Relaxed crystal structures

TlSnCl2F (Imm2), relaxed in r2SCAN+rVV10:
{"group": "Imm2", "cell": {"a": 4.353, "b": 9.164, "c": 6.337}, "sites": [["Tl", "2a", 0, 0, 0], ["Sn", "2b", 0, 0.5, 0.0181], ["Cl", "4d", 0, 0.3036, 0.7316], ["F", "2a", 0, 0, 0.4332]]}

HfSnF6 (C2/m), relaxed in r2SCAN+rVV10:
{"group": "C2/m", "cell": {"a": 14.942, "b": 4.099, "c": 8.588, "beta": 114.43}, "sites": [["Hf", "4i", 0.1137, 0, 0.1894], ["Sn", "4i", 0.365, 0, 0.3004], ["F", "4i", 0.0427, 0, 0.9158], ["F", "4i", 0.0807, 0, 0.3859], ["F", "4i", 0.2491, 0, 0.3908], ["F", "4i", 0.2178, 0, 0.0912], ["F", "4i", 0.3116, 0.5, 0.2648], ["F", "4i", 0.1006, 0.5, 0.1677]]}

SnTaF7 (P21), relaxed in r2SCAN+rVV10:
{"group": "P2_1", "cell": {"a": 5.037, "b": 5.296, "c": 9.817, "beta": 91.33}, "sites": [["Sn", "2a", 0.2309, 0.25, 0.1078], ["Ta", "2a", 0.7468, 0.7989, 0.3206], ["F", "2a", 0.0913, -0.087, 1.0022], ["F", "2a", 0.907, 0.1108, 0.2431], ["F", "2a", 0.5992, 0.7699, 0.1331], ["F", "2a", 0.0521, 0.6291, 0.2527], ["F", "2a", 0.4401, -0.0088, 0.353], ["F", "2a", 0.9038, 0.8702, 0.4888], ["F", "2a", 0.5857, 0.4964, 0.3648]]}

SnB2O3F2 (P31m), relaxed in r2SCAN+rVV10:
{"group": "P31m", "cell": {"a": 4.497, "c": 4.67}, "sites": [["Sn", "1a", 0, 0, 0.383], ["B", "2b", "1/3", "2/3", -0.0275], ["F", "2b", "1/3", "2/3", 0.6681], ["O", "3c", 0.3924, 0, 0.0771]]}

SnTaOF5 (P-1), relaxed in r2SCAN+rVV10:
{"group": "P-1", "cell": {"a": 4.905, "b": 6.519, "c": 7.516, "alpha": 85.21, "beta": 104.23, "gamma": 97.25}, "sites": [["Sn", "2i", 0.0966, 0.2242, 0.1193], ["Ta", "2i", 0.3526, 0.2245, 0.7108], ["O", "2i", 0.1048, 0.0834, 0.8551], ["F", "2i", 0.6332, 0.2581, 0.9518], ["F", "2i", 0.5043, 0.961, 0.7108], ["F", "2i", 0.2537, 0.4847, 0.7491], ["F", "2i", 0.1072, 0.1939, 0.476], ["F", "2i", 0.659, 0.3486, 0.6119]]}

SnTaO2F3 (P21/m), no spin, relaxed in r2SCAN+rVV10:
{"group": "P2_1/m", "cell": {"a": 7.388, "b": 3.874, "c": 7.943, "beta": 71.34}, "sites": [["Sn", "2e", 0.0095, 0.25, 0.19], ["Ta", "2e", 0.3886, 0.25, 0.7803], ["O", "2e", 0.094, 0.25, 0.8956], ["O", "2e", 0.6502, 0.25, 0.2131], ["F", "2e", 0.3663, 0.25, 1.031], ["F", "2e", 0.6566, 0.25, 0.709], ["F", "2e", 0.3458, 0.25, 0.5574]]}

SnTaO2F3 (Cc), no spin, relaxed in r2SCAN+rVV10:
{"group": "Cc", "cell": {"a": 5.348, "b": 13.929, "c": 5.531, "beta": 86.91}, "sites": [["Sn", "4a", 0.4, 0.107, 0.615], ["Ta", "4a", -0.0938, 0.0816, 0.0133], ["O", "4a", 0.2186, 0.0249, -0.0755], ["O", "4a", 0.7564, -0.013, 0.2285], ["F", "4a", 0.0332, 0.182, 0.7803], ["F", "4a", -0.0028, 0.1617, 0.2715], ["F", "4a", 0.5941, 0.1552, -0.0103]]}

SnTaO2F3 (P-1), relaxed in r2SCAN+rVV10:
{"group": "P-1", "cell": {"a": 7.454, "b": 7.519, "c": 5.229, "alpha": 77.21, "beta": 112.2, "gamma": 122.86}, "sites": [["Sn", "2i", 0.6196, 0.2644, -0.1147], ["Ta", "2i", -0.0509, 0.1616, 0.5163], ["O", "2i", 0.3423, -0.0639, 0.7599], ["O", "2i", 0.1093, 0.1173, 0.3435], ["F", "2i", 0.8013, 0.1566, 0.7757], ["F", "2i", 0.2198, 0.3469, 0.7877], ["F", "2i", 1.0048, 0.4228, 0.2805]]}

Sn2Ta2O3F8 (P-1), relaxed in r2SCAN+rVV10:
{"group": "P-1", "cell": {"a": 7.551, "b": 4.991, "c": 6.359, "alpha": 100.26, "beta": 77.69, "gamma": 106.85}, "sites": [["Sn", "2i", 0.3426, 0.4849, 0.238], ["Ta", "2i", 0.2182, -0.0849, 0.8213], ["O", "1a", 0, 0, 0], ["O", "2i", 0.3799, 0.2824, 0.9003], ["F", "2i", 0.0855, 0.5273, 0.7622], ["F", "2i", 0.2755, 0.8048, 1.0816], ["F", "2i", 0.1863, 0.9888, 0.555], ["F", "2i", 0.5545, 0.2095, 0.3273]]}
